Relaxed surfaces of Y3Ge6N11 (P4bm)

Miller indices refer to the conventional cell with roughly a = 10.4 Å, c = 5.2 Å. A slab's termination, or an adsorbate's site, needn't be the most stable one. Unless it was free, the lattice is the bulk crystal's, which may come from another functional.

A (110) slab (48 Ge, 88 N and 24 Y atoms), relaxed in r2SCAN with the first 64 atoms held:
160
Lattice="5.1069 0 0 0 29.0223 0 0 0 29.8473" pbc="T T F"
Y 0.041 0.98 13.186
N 0.69 3.628 13.186
Y 0.041 6.275 13.186
N 3.71 8.715 13.186
Ge 0.407 9.128 13.186
N 0.69 10.883 13.186
Ge 0.407 12.639 13.186
N 3.71 13.052 13.186
Y 0.041 15.491 13.186
N 0.69 18.139 13.186
Y 0.041 20.786 13.186
N 3.71 23.226 13.186
Ge 0.407 23.639 13.186
N 0.69 25.394 13.186
Ge 0.407 27.15 13.186
N 3.71 27.563 13.186
N 1.037 8.174 14.652
Ge 2.875 8.178 14.732
N 1.037 13.592 14.652
Ge 2.875 13.588 14.732
N 1.037 22.685 14.652
Ge 2.875 22.689 14.732
N 1.037 28.104 14.652
Ge 2.875 28.1 14.732
N 3.619 0.754 14.906
Ge 0.407 3.628 14.942
N 3.619 6.501 14.906
N 3.619 15.266 14.906
Ge 0.407 18.139 14.942
N 3.619 21.012 14.906
N 3.71 3.628 15.355
N 3.71 18.139 15.355
Y 0.041 10.883 15.834
Y 0.041 25.394 15.834
Ge 2.875 2.082 15.891
N 1.037 2.162 15.895
N 1.037 5.093 15.895
Ge 2.875 5.173 15.891
Ge 2.875 16.594 15.891
N 1.037 16.673 15.895
N 1.037 19.604 15.895
Ge 2.875 19.684 15.891
N 3.619 9.164 16.06
N 3.619 12.603 16.06
N 3.619 23.675 16.06
N 3.619 27.114 16.06
Y 0.003 0 16.814
Y 0.003 7.256 16.814
Y 0.003 14.511 16.814
Y 0.003 21.767 16.814
N 3.619 1.908 17.568
N 3.619 5.347 17.568
N 3.619 16.42 17.568
N 3.619 19.858 17.568
Ge 2.875 9.338 17.737
N 1.037 9.418 17.733
N 1.037 12.349 17.733
Ge 2.875 12.429 17.737
Ge 2.875 23.849 17.737
N 1.037 23.929 17.733
N 1.037 26.86 17.733
Ge 2.875 26.94 17.737
Y 0.041 3.628 17.794
Y 0.041 18.139 17.794
Ge 0.526 25.394 7.324
N 3.723 25.394 7.852
N 3.355 10.883 8.14
N 4.412 1.482 8.257
N 4.412 20.285 8.257
Y 4.939 3.948 8.543
Y 4.939 17.819 8.543
N 3.454 2.159 8.643
N 3.454 19.608 8.643
Ge 2.937 23.884 8.581
Ge 2.937 26.905 8.581
N 3.69 5.641 8.702
N 0.826 9.046 8.69
N 0.826 12.72 8.69
N 3.69 16.126 8.702
N 1.105 23.962 8.719
N 1.105 26.827 8.719
Ge 2.494 9.435 8.786
Ge 2.494 12.332 8.786
Y 4.949 10.883 9.745
Y 0.181 22.015 9.719
Y 0.181 28.774 9.719
Y 0.003 7.252 9.759
Y 0.003 14.515 9.759
N 3.542 8.957 10.2
N 3.542 12.81 10.2
N 1.079 4.974 10.336
Ge 2.913 5.215 10.316
Ge 2.913 16.552 10.316
N 1.079 16.792 10.336
N 3.711 23.775 10.296
N 3.711 27.014 10.296
Y 0.312 25.394 10.449
Ge 2.821 2.001 10.538
Ge 2.821 19.766 10.538
N 1.026 1.971 10.71
N 1.026 19.795 10.71
N 3.767 3.575 10.765
N 3.767 18.192 10.765
N 3.689 0.642 11.332
N 3.689 21.124 11.332
Ge 0.433 3.584 11.409
Ge 0.433 18.183 11.409
N 3.578 6.388 11.541
N 3.578 15.379 11.541
Ge 2.923 22.787 11.61
Ge 2.923 28.002 11.61
Ge 2.85 8.091 11.678
Ge 2.85 13.676 11.678
N 1.095 22.773 11.721
N 1.095 28.016 11.721
N 1.03 8.022 11.808
N 1.03 13.745 11.808
N 3.721 10.883 18.182
N 3.66 25.394 18.292
N 3.662 22.502 18.606
N 3.662 28.287 18.606
Ge 0.396 10.883 18.721
Ge 0.371 25.394 18.682
N 3.59 8.033 18.813
N 3.59 13.734 18.813
Ge 2.903 0.919 18.909
N 1.021 6.296 18.883
Ge 2.872 6.308 18.944
N 1.021 15.471 18.883
Ge 2.872 15.459 18.944
Ge 2.903 20.847 18.909
N 1.073 0.889 18.962
N 1.073 20.878 18.962
N 0.62 3.572 20.061
N 0.62 18.194 20.061
Y 0.348 8.377 20.177
Y 0.348 13.39 20.177
Y 0.187 22.85 20.228
Y 0.187 27.939 20.228
Ge 0.389 5.373 20.448
Ge 0.389 16.394 20.448
Ge 0.491 1.822 20.525
N 0.552 10.883 20.481
Ge 0.491 19.945 20.525
N 0.288 25.394 20.513
N 3.825 1.09 20.598
N 3.685 5.827 20.552
N 3.685 15.939 20.552
N 3.825 20.677 20.598
Ge 3.592 25.394 21.223
N 1.13 6.604 21.617
N 1.13 15.163 21.617
N 3.429 23.515 21.571
N 3.429 27.274 21.571
N 1.134 0.49 21.747
N 1.134 21.276 21.747
Ge 2.841 21.778 21.745
Ge 2.841 29.011 21.745
Ge 2.845 6.286 22.187
Ge 2.845 15.48 22.187

A (221) slab (48 Ge, 88 N and 24 Y atoms), relaxed in r2SCAN with the first 65 atoms held:
160
Lattice="14.4778 0 0 7.2056 12.5574 0 0 0 27.9626" pbc="T T F"
N 7.743 6.69 11.969
N 6.02 9.665 11.969
N 4.997 5.392 12.067
N 18.006 7.929 12.067
Ge 4.663 1.634 12.183
Y 1.331 1.904 12.239
Y 7.27 4.21 12.217
Y 13.156 6.486 12.239
Ge 14.58 9.51 12.183
Y 18.112 10.489 12.217
Ge 11.468 8.805 12.451
Ge 9.708 11.843 12.451
N 10.807 2.066 12.596
N 14.025 3.93 12.615
Ge 9.428 6.526 12.62
N 10.389 10.208 12.615
Ge 6.717 11.208 12.62
N 3.385 2.832 12.756
N 14.982 7.805 12.756
N 9.656 4.72 12.91
N 19.742 12.305 12.91
Y 5.917 7.619 13.038
Ge 3.738 4.571 13.128
Ge 16.667 7.246 13.128
N 16.583 5.412 13.174
N 8.085 2.183 13.565
N 16.759 12.204 13.565
N 5.297 0.862 13.696
N 14.226 10.444 13.696
Ge 15.104 4.555 13.882
N 2.315 0.279 14.011
Ge 9.741 1.449 13.978
N 12.236 8.147 14.011
N 9.345 7.098 14.364
N 7.171 10.851 14.364
Y 12.173 11.242 14.398
Ge 6.75 1.503 14.632
N 7.164 5.21 14.579
N 18.926 9.899 14.579
Ge 15.505 11.386 14.632
N 4.141 4.603 14.927
N 16.895 7.579 14.927
N 15.872 3.306 15.025
N 14.403 5.842 15.025
Ge 10.977 7.423 15.14
Ge 8.266 12.105 15.14
Y 3.668 2.124 15.175
Y 9.553 4.399 15.197
Y 14.509 8.403 15.175
Y 19.412 12.375 15.197
Ge 7.865 6.718 15.409
Ge 6.105 9.757 15.409
N 10.422 1.843 15.572
Ge 5.826 4.44 15.578
N 6.786 8.122 15.572
Ge 17.592 9.122 15.578
N 14.41 12.537 15.554
N 14.26 0.745 15.713
N 11.38 5.718 15.713
N 6.053 2.634 15.867
N 16.139 10.218 15.867
Y 16.792 5.532 15.996
Ge 14.613 2.485 16.086
N 12.981 3.325 16.132
Ge 13.064 5.159 16.086
N 2.737 3.888 7.859
N 15.577 6.717 7.859
Ge 16.982 5.642 8.115
N 6.89 2.704 8.333
N 16.616 10.909 8.333
N 9.162 5.403 8.638
N 20.088 11.536 8.638
N 4.551 1.439 8.753
N 14.355 9.51 8.753
Ge 15.956 3.244 8.934
Ge 14.392 5.946 8.934
N 11.245 8.676 9.032
N 9.485 11.714 9.032
N 8.778 6.558 9.081
N 6.421 10.628 9.081
Ge 8.04 3.785 9.208
Ge 18.126 11.368 9.208
Y 4.928 3.701 9.266
Y 16.505 8.711 9.266
Ge 6.247 1.342 9.402
N 17.938 6.196 9.423
Ge 15.114 11.029 9.402
Y 0.271 0.091 9.502
N 14.503 4.207 9.472
Y 11.055 6.468 9.502
Ge 3.254 0.558 9.568
Ge 12.945 8.823 9.568
Y 9.599 9.751 9.784
N 1.776 1.834 9.891
N 13.317 6.906 9.891
N 6.749 4.845 9.969
N 18.403 9.721 9.969
N 14.405 12.535 10.021
Ge 7.245 6.509 10.217
N 5.775 7.537 10.19
Ge 5.615 9.323 10.217
N 8.967 3.068 10.635
N 17.966 12.53 10.635
N 13.426 1.724 10.813
N 11.813 4.508 10.813
Ge 13.34 3.533 10.927
Ge 4.273 6.667 10.912
N 5.922 2.372 11.099
N 15.847 10.234 11.099
N 3.506 0.415 11.424
Y 8.691 0.841 11.394
N 12.947 9.113 11.424
Ge 11.975 0.929 11.653
Ge 10.402 3.646 11.653
N 10.798 7.267 11.68
N 8.041 12.028 11.68
N 4.422 0.086 16.687
N 8.756 5.736 16.735
N 10.514 8.261 16.723
N 13.117 10.071 16.687
N 20.174 11.019 16.735
N 8.762 11.287 16.723
Ge 11.484 2.458 16.818
Ge 13.327 11.91 16.978
N 5.854 5.046 17.393
N 18.132 8.844 17.393
N 3.682 3.033 17.728
N 15.305 7.963 17.728
Ge 11.724 9.303 17.721
Ge 10.268 11.818 17.721
N 15.045 2.599 17.941
N 13.378 5.477 17.941
Y 10.72 6.271 17.914
Y 21.616 12.455 17.914
N 17.748 6.086 17.951
Y 8.518 9.125 18.013
N 12.258 1.243 18.066
Y 5.974 2.278 18.053
N 10.815 3.735 18.066
Ge 7.594 5.358 18.108
Y 5.622 7.448 18.117
Ge 19.269 10.198 18.108
Y 15.791 10.326 18.053
Ge 2.291 2.119 18.326
Ge 13.82 7.211 18.326
N 14.331 12.491 18.368
Ge 4.28 4.711 18.709
Ge 17.058 7.646 18.709
N 10.547 10.3 18.665
N 2.114 0.448 18.802
Y 13.247 3.479 18.751
N 7.785 3.653 18.841
N 7.735 7.012 18.836
N 12.282 7.89 18.802
N 6.295 9.498 18.836
N 17.885 11.213 18.841
Ge 10.864 0.381 18.885
Ge 9.373 2.954 18.885
N 9.492 1.305 19.563
Ge 7.684 0.258 20.105

A (211) slab (36 Ge, 66 N and 18 Y atoms), relaxed in r2SCAN with the first 49 atoms held:
120
Lattice="11.4615 0 0 -4.5509 13.744 0 0 0 27.2176" pbc="T T F"
N -0.708 5.173 11.688
Ge 5.565 12.639 11.916
Ge 0.972 9.141 11.971
Y 2.316 0.734 12.114
N -2.301 11.943 12.099
Ge 0.303 3.788 12.347
N 5.661 4.814 12.255
Ge -0.505 11.803 12.307
N 0.115 13.539 12.287
N 8.399 6.69 12.408
N -0.265 8.015 12.573
N 11.367 0.048 12.666
N 3.612 7.072 12.741
Ge -1.251 6.552 12.797
N 3.806 2.652 12.945
Ge 5.618 3.054 12.852
N 6.984 9.406 12.908
Y 8.568 4.23 13.223
N 2.223 9.754 13.202
N 10.481 2.939 13.362
N 4.96 11.63 13.355
N 1.436 4.536 13.55
Ge 4.896 5.966 13.468
Ge 7.532 7.813 13.579
Y 7.534 11.513 13.684
Y 4.634 9.127 13.82
Ge 10.596 1.202 13.872
Y 1.7 6.786 14.008
N -0.238 11.413 14.082
Ge 2.939 3.687 14.195
N 6.603 2.664 14.28
N 6.029 7.075 14.349
N 8.906 0.731 14.415
Y 5.216 0.325 14.469
N -1.207 5.757 14.477
Ge 1.452 10.82 14.488
N -1.908 13.728 14.547
Ge 4.089 12.667 14.599
N 2.292 12.445 14.714
N 3.885 5.153 14.768
N 8.478 8.215 15.102
Ge 7.841 1.937 15.33
Ge -1.303 12.183 15.385
N -0.026 1.24 15.512
Y 0.041 3.776 15.527
Ge 1.771 1.101 15.72
N 2.391 2.837 15.7
N 3.386 7.856 15.669
Ge -1.973 6.829 15.76
N 2.133 7.203 7.751
N 1.134 1.841 8.117
Ge 1.108 3.601 8.428
N -1.581 12.68 8.382
N -0.11 9.206 8.58
N 2.698 4.365 8.7
Ge 3.128 6.089 8.678
Ge 2.314 0.719 8.942
Ge 1.325 8.278 8.87
Y 0.181 11.326 8.932
N -0.574 3.827 8.958
N -2.047 11.666 9.076
N 8.571 1.555 9.345
N 9.138 6.448 9.429
N 1.553 13.212 9.543
Ge 7.785 0.007 9.731
Y -0.411 1.7 9.92
N 4.368 6.349 9.945
Y -1.916 8.457 9.917
N 3.651 1.443 10.022
Ge -1.507 4.993 10
N 1.101 0.07 10.144
N 7.365 8.528 10.061
Ge 7.614 2.689 10.332
Y 7.117 6.321 10.461
Ge -3.242 12.081 10.517
N 2.096 8.526 10.554
Ge 5.135 0.606 10.709
Y 3.406 3.648 10.788
N 8.392 4.152 10.836
N 6.593 11.421 10.943
N 4.084 12.833 10.929
Ge 3.757 7.724 11.04
Ge 6.438 9.571 11.146
N 6.151 2.124 11.233
N 1.261 2.765 11.199
N 0.475 10.742 11.17
N 4.608 9.337 11.283
Y 3.032 10.919 11.383
N -2.817 11.252 15.602
N 1.6 5.809 16.074
N 6.199 9.679 16.056
N 9.048 3.062 16.175
N 1.213 10.059 16.175
Ge 3.393 6.104 16.258
N 4.882 12.461 16.319
N -0.037 13.103 16.325
Ge 8.221 9.681 16.43
Y 6.289 7.383 16.493
N 8.06 5.929 16.673
N 7.176 0.895 16.785
Ge 4.997 10.72 16.837
Y 9.93 0.711 16.958
Ge 7.974 4.258 17.044
Ge 2.498 8.85 16.968
N -0.861 7.326 17.069
Y 1.857 12.119 17.244
N 4.789 5.927 17.441
Ge 0.631 6.333 17.55
N 2.001 0.676 17.575
N 3.485 10.306 17.631
Ge 6.067 1.869 17.842
Y -0.285 9.409 17.799
N 0.593 4.398 17.906
Y 2.36 2.889 18.002
N 6.572 3.629 18.044
Ge -0.843 13.502 17.964
N 1.463 7.962 18.215
N 4.495 1.449 18.472
Ge 4.913 4.542 18.533
N -0.109 11.871 18.552

A (101) slab (36 Ge, 66 N and 18 Y atoms), relaxed in r2SCAN with the first 53 atoms held:
120
Lattice="10.2609 0 0 0 11.4615 0 0 0 29.6774" pbc="T T F"
N 2.179 4.226 11.916
N 7.013 10.026 11.913
Y 1.872 1.652 12.084
Ge 0.82 7.734 12.222
N 1.533 9.424 12.314
N 4.314 9.071 12.388
N 9.382 3.063 12.494
Ge 9.02 1.251 12.693
N 4.251 2.37 12.839
Ge 8.136 6.566 12.803
Y 5.13 11.421 12.884
N 9.445 7.849 12.996
N 6.664 7.577 13.233
N 7.309 1.207 13.418
N 0 0.265 13.499
Ge 2.125 5.098 13.534
N 1.883 6.894 13.472
Y 8.389 9.762 13.752
Ge 1.241 10.49 13.799
Ge 9.441 3.929 14.116
N 8.378 5.433 14.199
N 2.952 11.094 14.201
Y 3.258 8.521 14.37
Ge 4.31 3.141 14.508
N 3.597 4.831 14.6
N 0.816 4.478 14.674
N 6.01 9.931 14.78
Ge 6.372 8.119 14.979
Ge 7.255 1.973 15.089
N 0.879 9.239 15.125
Y 0 6.828 15.17
N 5.947 3.256 15.282
N 8.728 2.984 15.519
N 8.082 8.076 15.704
Ge 3.006 0.505 15.82
N 3.248 2.301 15.758
N 5.13 7.134 15.785
Y 7.003 5.169 16.038
Ge 3.889 5.896 16.085
Ge 5.951 10.798 16.402
N 7.013 0.84 16.485
N 2.179 6.501 16.487
Y 1.872 3.928 16.656
Ge 0.82 10.01 16.794
N 1.533 0.238 16.886
N 4.314 11.346 16.96
N 9.382 5.338 17.066
Ge 9.02 3.526 17.265
N 4.251 4.646 17.411
Ge 8.136 8.841 17.375
Y 5.13 2.235 17.455
N 9.445 10.125 17.568
N 6.664 9.852 17.805
Ge 1.022 5.612 7.831
N 2.282 6.856 7.943
N 9.818 0.651 8.029
N 9.492 5.921 7.962
Ge 8.188 4.713 8.359
N 0.044 8.891 8.353
Ge 9.468 10.443 8.439
N 1.258 4.061 8.559
N 6.752 5.783 8.567
Y 4.409 7.467 8.632
Ge 2.027 2.502 8.948
Ge 1.46 8.083 9.132
N 7.862 9.908 9.106
N 8.465 3.291 9.439
Y 8.61 7.632 9.413
Ge 9.455 1.672 9.466
N 3.053 8.861 9.625
Ge 4.275 0.959 10.043
N 3.576 2.63 10.016
N 0.782 2.114 10.255
N 5.874 7.558 10.309
N 5.993 0.873 10.405
Ge 6.423 5.798 10.421
Ge 7.337 11.022 10.437
N 0.597 7.09 10.491
Y 0.114 4.494 10.658
N 8.603 0.841 10.91
N 8.16 5.828 11.115
N 3.238 0.017 11.158
Ge 3.027 9.658 11.248
N 5.529 4.504 11.291
Y 7.065 2.822 11.386
Ge 3.933 3.718 11.523
Ge 5.933 8.521 11.851
N 0.322 2.846 17.9
N 1.945 9.218 18.015
Ge 2.082 7.426 18.078
N 7.469 3.202 18.207
Y 8.364 0.507 18.415
Ge 1.118 1.301 18.391
N 7.919 7.438 18.49
Ge 9.259 6.201 18.68
N 2.945 1.748 18.874
Y 3.279 10.768 18.902
Ge 4.25 5.364 19.086
N 0.539 7.064 19.061
N 3.417 6.967 19.283
N 0.357 0.203 19.577
N 6.335 0.558 19.656
Ge 6.376 10.098 19.678
Ge 7.455 4.117 19.845
N 5.904 5.196 19.823
Y 0.134 9.47 19.876
N 4.716 9.576 20.171
N 8.697 5.417 20.265
Ge 3.19 2.682 20.363
N 3.087 4.487 20.448
N 7.941 9.395 20.359
Y 6.988 7.182 20.532
Y 1.572 6.311 20.83
Ge 3.858 8.116 20.896
Ge 6.011 1.737 20.962
N 2.04 8.409 21.172
N 7.003 3.158 21.361
N 4.392 2.26 21.612
Y 5.066 4.665 21.847
N 4.916 6.897 21.78

A (301) slab (48 Ge, 88 N and 24 Y atoms), relaxed in r2SCAN with the first 66 atoms held:
160
Lattice="10.2609 0 0 0 18.4394 0 0 0 28.3282" pbc="T T F"
N 5.947 5.443 11.866
Ge 5.951 16.79 11.939
N 1.533 17.814 11.913
Ge 6.372 13.758 12.032
N 8.728 5.324 12.207
N 4.314 17.544 12.153
Ge 7.255 4.233 12.334
Ge 2.125 10.418 12.276
N 9.382 8.136 12.382
Ge 1.241 1.036 12.674
N 2.952 1.761 12.724
Y 1.872 6.707 12.725
N 8.378 11.039 12.687
N 8.082 14.08 12.683
Ge 0.82 16.3 12.671
N 3.248 4.849 12.752
Y 0 12.732 12.838
Y 8.389 0.38 12.994
N 4.251 7.705 13.025
N 5.13 13.302 13.221
N 3.597 10.716 13.334
N 9.445 16.784 13.287
Ge 9.441 9.692 13.36
Ge 9.02 6.66 13.453
N 0.816 10.446 13.574
N 6.664 16.665 13.627
Ge 3.006 3.32 13.697
N 6.01 1.038 13.803
Ge 8.136 15.574 13.755
N 7.013 3.941 14.108
N 7.309 6.982 14.104
Ge 4.31 9.202 14.092
Ge 3.889 12.377 14.095
N 2.179 13.102 14.145
Y 3.258 18.048 14.146
N 1.883 16.191 14.173
Y 5.13 5.634 14.259
N 0.879 0.607 14.446
Y 7.003 11.722 14.415
N 0 6.204 14.642
N 5.947 9.686 14.707
Ge 5.951 2.594 14.781
N 1.533 3.617 14.755
Ge 6.372 18.002 14.874
N 4.314 3.348 14.995
N 8.728 9.567 15.048
Ge 2.125 14.662 15.118
Ge 7.255 8.476 15.176
N 9.382 12.379 15.224
Ge 0.82 2.104 15.513
Ge 1.241 5.279 15.516
N 8.378 15.282 15.529
N 8.082 18.324 15.525
N 2.952 6.004 15.566
N 3.248 9.093 15.594
Y 1.872 10.95 15.567
Y 0 16.975 15.68
Y 8.389 4.623 15.836
N 4.251 11.948 15.867
N 9.445 2.588 16.128
N 5.13 17.546 16.063
Ge 9.441 13.935 16.202
N 3.597 14.959 16.175
Ge 9.02 10.904 16.295
N 0.816 14.689 16.415
N 6.664 2.469 16.469
N 3.12 2.346 7.681
Ge 4.006 4.02 7.962
N 2.309 4.725 8.405
Ge 4.048 1.075 8.481
N 5.822 1.18 8.715
N 8.491 1.531 9.074
Y 6.66 3.286 9.104
Ge 6.27 9.729 9.2
N 1.958 13.668 9.16
Ge 7.24 0.361 9.512
Y 1.882 2.787 9.575
Ge 2.192 6 9.588
Ge 1.142 15.324 9.621
N 9.948 3.791 9.842
N 8.452 6.766 9.762
N 3.123 0.652 9.932
Ge 1.014 12.394 9.926
N 8.024 9.739 9.995
N 2.855 15.965 9.968
N 4.408 3.457 10.123
Y 9.87 8.392 10.165
N 9.556 12.421 10.367
Y 8.438 14.427 10.406
Ge 9.468 5.44 10.47
N 3.667 6.509 10.458
Ge 9.085 2.403 10.608
N 5.471 8.871 10.604
N 6.894 12.696 10.604
N 0.84 6.336 10.674
Ge 2.986 17.504 10.847
Ge 8.079 11.335 10.885
N 6.064 15.249 11.001
N 7.304 2.789 11.219
Ge 4.351 4.929 11.233
Ge 3.926 8.222 11.224
Y 3.2 14.064 11.188
N 6.984 18.163 11.153
N 2.169 8.844 11.324
N 2.028 11.965 11.329
Y 7.041 7.458 11.45
Y 5.008 1.381 11.55
N 0.781 14.789 11.608
N 9.954 1.656 11.993
Ge 3.047 7.557 16.502
Ge 8.089 1.35 16.611
N 6.196 5.267 16.555
Y 3.309 3.857 17.024
N 7.085 8.185 16.956
Y 5.183 9.964 16.987
Ge 4.222 13.422 17
Ge 3.964 16.589 17.049
N 2.24 17.4 17.011
N 1.845 2.042 17.117
N 0.3 10.518 17.246
N 7.419 11.1 17.164
N 0.673 4.91 17.3
Y 7.022 15.907 17.318
Ge 6.026 6.773 17.523
N 4.479 7.677 17.584
N 5.89 13.76 17.682
Ge 6.245 3.741 17.791
Ge 1.934 0.446 17.941
N 1.689 7.798 17.892
N 8.744 13.814 17.898
N 9.397 16.65 17.998
Ge 7.343 12.684 18.173
N 2.824 13.097 18.25
Ge 1.342 9.602 18.316
N 8.45 1.147 18.392
Y 10.073 2.799 18.36
N 8.044 4.179 18.437
N 3.192 10.102 18.427
Y 1.857 15.17 18.429
Ge 0.626 6.315 18.472
N 4.699 3.609 18.588
N 4.24 15.982 18.719
Ge 9.514 18.223 18.798
Y 7.843 8.879 18.854
Ge 7.971 5.78 19.224
N 9.36 6.916 19.232
N 2.181 6.974 19.163
N 0.761 0.677 19.288
Ge 9.039 15.129 19.278
N 6.529 6.842 19.353
Ge 3.123 11.802 19.421
N 5.853 9.666 19.551
N 7.317 15.575 19.577
Y 4.114 8.17 19.673
N 2.289 10.098 19.864
Y 5.439 14.515 19.868
N 7.211 12.448 19.987
N 0.368 15.083 20.043
Ge 5.873 11.316 20.206
N 4.398 12.257 20.598

A (301) slab (48 Ge, 88 N and 24 Y atoms), relaxed in r2SCAN with the first 66 atoms held:
160
Lattice="10.2609 0 0 0 18.4394 0 0 0 28.3282" pbc="T T F"
N 5.947 5.443 11.866
Ge 5.951 16.79 11.939
N 1.533 17.814 11.913
Ge 6.372 13.758 12.032
N 8.728 5.324 12.207
N 4.314 17.544 12.153
Ge 7.255 4.233 12.334
Ge 2.125 10.418 12.276
N 9.382 8.136 12.382
Ge 1.241 1.036 12.674
N 2.952 1.761 12.724
Y 1.872 6.707 12.725
N 8.378 11.039 12.687
N 8.082 14.08 12.683
Ge 0.82 16.3 12.671
N 3.248 4.849 12.752
Y 0 12.732 12.838
Y 8.389 0.38 12.994
N 4.251 7.705 13.025
N 5.13 13.302 13.221
N 3.597 10.716 13.334
N 9.445 16.784 13.287
Ge 9.441 9.692 13.36
Ge 9.02 6.66 13.453
N 0.816 10.446 13.574
N 6.664 16.665 13.627
Ge 3.006 3.32 13.697
N 6.01 1.038 13.803
Ge 8.136 15.574 13.755
N 7.013 3.941 14.108
N 7.309 6.982 14.104
Ge 4.31 9.202 14.092
Ge 3.889 12.377 14.095
N 2.179 13.102 14.145
Y 3.258 18.048 14.146
N 1.883 16.191 14.173
Y 5.13 5.634 14.259
N 0.879 0.607 14.446
Y 7.003 11.722 14.415
N 0 6.204 14.642
N 5.947 9.686 14.707
Ge 5.951 2.594 14.781
N 1.533 3.617 14.755
Ge 6.372 18.002 14.874
N 4.314 3.348 14.995
N 8.728 9.567 15.048
Ge 2.125 14.662 15.118
Ge 7.255 8.476 15.176
N 9.382 12.379 15.224
Ge 0.82 2.104 15.513
Ge 1.241 5.279 15.516
N 8.378 15.282 15.529
N 8.082 18.324 15.525
N 2.952 6.004 15.566
N 3.248 9.093 15.594
Y 1.872 10.95 15.567
Y 0 16.975 15.68
Y 8.389 4.623 15.836
N 4.251 11.948 15.867
N 9.445 2.588 16.128
N 5.13 17.546 16.063
Ge 9.441 13.935 16.202
N 3.597 14.959 16.175
Ge 9.02 10.904 16.295
N 0.816 14.689 16.415
N 6.664 2.469 16.469
N 3.121 2.346 7.681
Ge 4.007 4.02 7.963
N 2.309 4.726 8.404
Ge 4.048 1.074 8.48
N 5.823 1.178 8.713
N 8.49 1.531 9.075
Y 6.662 3.283 9.102
Ge 6.274 9.727 9.205
N 1.959 13.669 9.16
Ge 7.24 0.361 9.512
Y 1.881 2.787 9.572
Ge 2.193 5.999 9.587
Ge 1.141 15.326 9.615
N 9.946 3.792 9.84
N 8.452 6.768 9.763
N 3.123 0.652 9.932
Ge 1.014 12.394 9.925
N 8.026 9.741 9.994
N 2.855 15.964 9.968
N 4.407 3.457 10.122
Y 9.873 8.392 10.167
N 9.556 12.423 10.367
Y 8.441 14.432 10.409
Ge 9.468 5.44 10.469
N 3.668 6.509 10.458
Ge 9.085 2.403 10.608
N 5.47 8.872 10.606
N 6.893 12.696 10.604
N 0.84 6.336 10.674
Ge 2.986 17.503 10.847
Ge 8.08 11.339 10.885
N 6.07 15.251 11
N 7.304 2.79 11.219
Ge 4.351 4.928 11.233
Ge 3.925 8.221 11.224
Y 3.192 14.065 11.192
N 6.984 18.165 11.154
N 2.169 8.843 11.324
N 2.026 11.964 11.329
Y 5.007 1.38 11.549
Y 7.042 7.456 11.451
N 0.78 14.789 11.609
N 9.954 1.658 11.993
Ge 3.047 7.558 16.502
Ge 8.089 1.35 16.611
N 6.194 5.267 16.556
Y 3.308 3.857 17.021
N 7.086 8.184 16.956
Y 5.183 9.965 16.987
Ge 4.225 13.424 17
Ge 3.964 16.586 17.048
N 2.243 17.401 17.01
N 1.845 2.042 17.117
N 0.299 10.518 17.246
N 7.418 11.101 17.163
N 0.674 4.91 17.3
Y 7.042 15.923 17.327
Ge 6.026 6.774 17.525
N 4.478 7.678 17.586
N 5.891 13.769 17.682
Ge 6.248 3.742 17.79
Ge 1.933 0.445 17.94
N 1.69 7.799 17.893
N 8.745 13.814 17.897
N 9.401 16.648 17.994
Ge 7.342 12.686 18.171
N 2.824 13.099 18.247
Ge 1.341 9.603 18.316
N 8.447 1.148 18.392
Y 10.073 2.796 18.361
N 8.044 4.179 18.436
N 3.191 10.105 18.426
Y 1.843 15.167 18.434
Ge 0.627 6.315 18.472
N 4.7 3.612 18.588
N 4.234 15.979 18.722
Ge 9.511 18.22 18.79
Y 7.843 8.88 18.854
Ge 7.972 5.781 19.224
N 9.361 6.916 19.232
N 2.18 6.975 19.163
N 0.758 0.674 19.285
Ge 9.048 15.119 19.287
N 6.529 6.842 19.354
Ge 3.12 11.806 19.422
N 5.853 9.665 19.549
N 7.328 15.576 19.583
Y 4.11 8.174 19.673
N 2.29 10.1 19.863
Y 5.453 14.514 19.873
N 7.206 12.451 19.984
N 0.373 15.002 20.055
Ge 5.871 11.316 20.203
N 4.397 12.258 20.598
